Relaxed crystal structures

Fe3IrP2 (Pmc21), relaxed in r2SCAN:
{"group": "Pmc2_1", "cell": {"a": 3.683, "b": 6.557, "c": 5.721}, "sites": [["Fe", "2a", 0, 0.0806, 0], ["Fe", "2a", 0, 0.3178, 0.3916], ["Fe", "2b", 0.5, 0.1852, 0.674], ["Ir", "2b", 0.5, 0.4096, 0.0576], ["P", "2a", 0, 0.3608, 0.772], ["P", "2b", 0.5, 0.122, 0.2986]]}

FePt5P (P4/mmm), relaxed in r2SCAN:
{"group": "P4/mmm", "cell": {"a": 3.907, "c": 6.854}, "sites": [["Fe", "1c", 0.5, 0.5, 0], ["Pt", "1a", 0, 0, 0], ["Pt", "4i", 0, 0.5, 0.2878], ["P", "1b", 0, 0, 0.5]]}

Mn4FeIr5 (P4/m), relaxed in r2SCAN:
{"group": "P4/m", "cell": {"a": 6.145, "c": 3.578}, "sites": [["Fe", "1a", 0, 0, 0], ["Mn", "4j", 0.3986, 0.1999, 0], ["Ir", "1d", 0.5, 0.5, 0.5], ["Ir", "4k", 0.0992, 0.2977, 0.5]]}

Mn6FeIr3 (Cmmm), relaxed in r2SCAN:
{"group": "Cmmm", "cell": {"a": 19.177, "b": 3.85, "c": 3.662}, "sites": [["Ir", "2a", 0, 0, 0], ["Fe", "2c", 0.5, 0, 0.5], ["Mn", "4g", 0.4028, 0, 0], ["Mn", "4h", 0.0974, 0, 0.5], ["Ir", "4g", 0.1968, 0, 0], ["Mn", "4h", 0.2974, 0, 0.5]]}

Mn4Ir6P (I4/mmm), relaxed in r2SCAN:
{"group": "I4/mmm", "cell": {"a": 3.925, "c": 19.799}, "sites": [["P", "2a", 0, 0, 0], ["Ir", "8g", 0, 0.5, 0.0695], ["Ir", "4d", 0, 0.5, 0.25], ["Mn", "4e", 0, 0, 0.1627], ["Mn", "4e", 0, 0, 0.3422]]}

Mn3Ir5P (P4/nmm), relaxed in r2SCAN:
{"group": "P4/nmm", "origin": 1, "cell": {"a": 3.919, "c": 16.235}, "sites": [["Ir", "2a", 0, 0, 0], ["P", "2c", 0, 0.5, 0.0853], ["Ir", "4f", 0, 0, 0.1704], ["Mn", "2c", 0, 0.5, 0.283], ["Mn", "2c", 0, 0.5, 0.7219], ["Ir", "4f", 0, 0, 0.3901], ["Mn", "2c", 0, 0.5, 0.5003]]}

Fe2RhIr (Fm-3m), relaxed in r2SCAN:
{"group": "Fm-3m", "cell": {"a": 5.969}, "sites": [["Fe", "8c", 0.25, 0.25, 0.25], ["Rh", "4a", 0, 0, 0], ["Ir", "4b", 0.5, 0.5, 0.5]]}

Mn4Ir4P (P4/nmm), relaxed in r2SCAN:
{"group": "P4/nmm", "origin": 1, "cell": {"a": 3.954, "c": 16.046}, "sites": [["Mn", "2a", 0, 0, 0], ["P", "2c", 0, 0.5, 0.0902], ["Ir", "4f", 0, 0, 0.1666], ["Mn", "2c", 0, 0.5, 0.283], ["Mn", "2c", 0, 0.5, 0.7221], ["Ir", "4f", 0, 0, 0.3901], ["Mn", "2c", 0, 0.5, 0.5007]]}

Na3FeP2 (Ibam), relaxed in r2SCAN:
{"group": "Ibam", "cell": {"a": 6.768, "b": 13.025, "c": 5.761}, "sites": [["Fe", "4a", 0, 0, 0.25], ["Na", "4b", 0.5, 0, 0.25], ["Na", "8j", 0.3076, 0.3134, 0], ["P", "8j", 0.1938, 0.1004, 0]]}

Mn2FeP (I-4), relaxed in r2SCAN:
{"group": "I-4", "cell": {"a": 9.348, "c": 4.512}, "sites": [["Mn", "8g", 0.0812, 0.1091, 0.2431], ["Fe", "8g", 0.3644, 0.0334, 0.997], ["Mn", "8g", 0.1673, 0.219, 0.7651], ["P", "8g", 0.298, 0.0488, 0.4967]]}

Mn10Ir16P3 (I4/mmm), relaxed in r2SCAN:
{"group": "I4/mmm", "cell": {"a": 3.909, "c": 52.404}, "sites": [["P", "2a", 0, 0, 0], ["P", "4e", 0, 0, 0.4472], ["Ir", "8g", 0, 0.5, 0.0264], ["Ir", "8g", 0, 0.5, 0.0794], ["Ir", "8g", 0, 0.5, 0.1476], ["Ir", "8g", 0, 0.5, 0.2159], ["Mn", "4e", 0, 0, 0.1128], ["Mn", "4e", 0, 0, 0.1817], ["Mn", "4e", 0, 0, 0.25], ["Mn", "4e", 0, 0, 0.3182], ["Mn", "4e", 0, 0, 0.3857]]}

Mn10Ir16P3 (P4/mmm), relaxed in r2SCAN:
{"group": "P4/mmm", "cell": {"a": 3.909, "c": 26.213}, "sites": [["P", "1a", 0, 0, 0], ["P", "2h", 0.5, 0.5, 0.1055], ["Ir", "4i", 0, 0.5, 0.0527], ["Ir", "4i", 0, 0.5, 0.1588], ["Ir", "4i", 0, 0.5, 0.2952], ["Ir", "4i", 0, 0.5, 0.4318], ["Mn", "2g", 0, 0, 0.2255], ["Mn", "2h", 0.5, 0.5, 0.2286], ["Mn", "2g", 0, 0, 0.3634], ["Mn", "2h", 0.5, 0.5, 0.3636], ["Mn", "1b", 0, 0, 0.5], ["Mn", "1d", 0.5, 0.5, 0.5]]}

Mn10Ir16P3 (Cmmm), relaxed in r2SCAN:
{"group": "Cmmm", "cell": {"a": 52.428, "b": 3.9, "c": 3.895}, "sites": [["P", "2a", 0, 0, 0], ["P", "4h", 0.4441, 0, 0.5], ["Mn", "4g", 0.0628, 0, 0], ["Mn", "4g", 0.129, 0, 0], ["Mn", "4h", 0.3717, 0, 0.5], ["Mn", "4g", 0.1973, 0, 0], ["Mn", "4h", 0.3028, 0, 0.5], ["Ir", "4h", 0.0279, 0, 0.5], ["Ir", "4g", 0.4721, 0, 0], ["Ir", "4h", 0.0946, 0, 0.5], ["Ir", "4g", 0.4056, 0, 0], ["Ir", "4h", 0.163, 0, 0.5], ["Ir", "4g", 0.337, 0, 0], ["Ir", "4h", 0.2319, 0, 0.5], ["Ir", "4g", 0.2682, 0, 0]]}
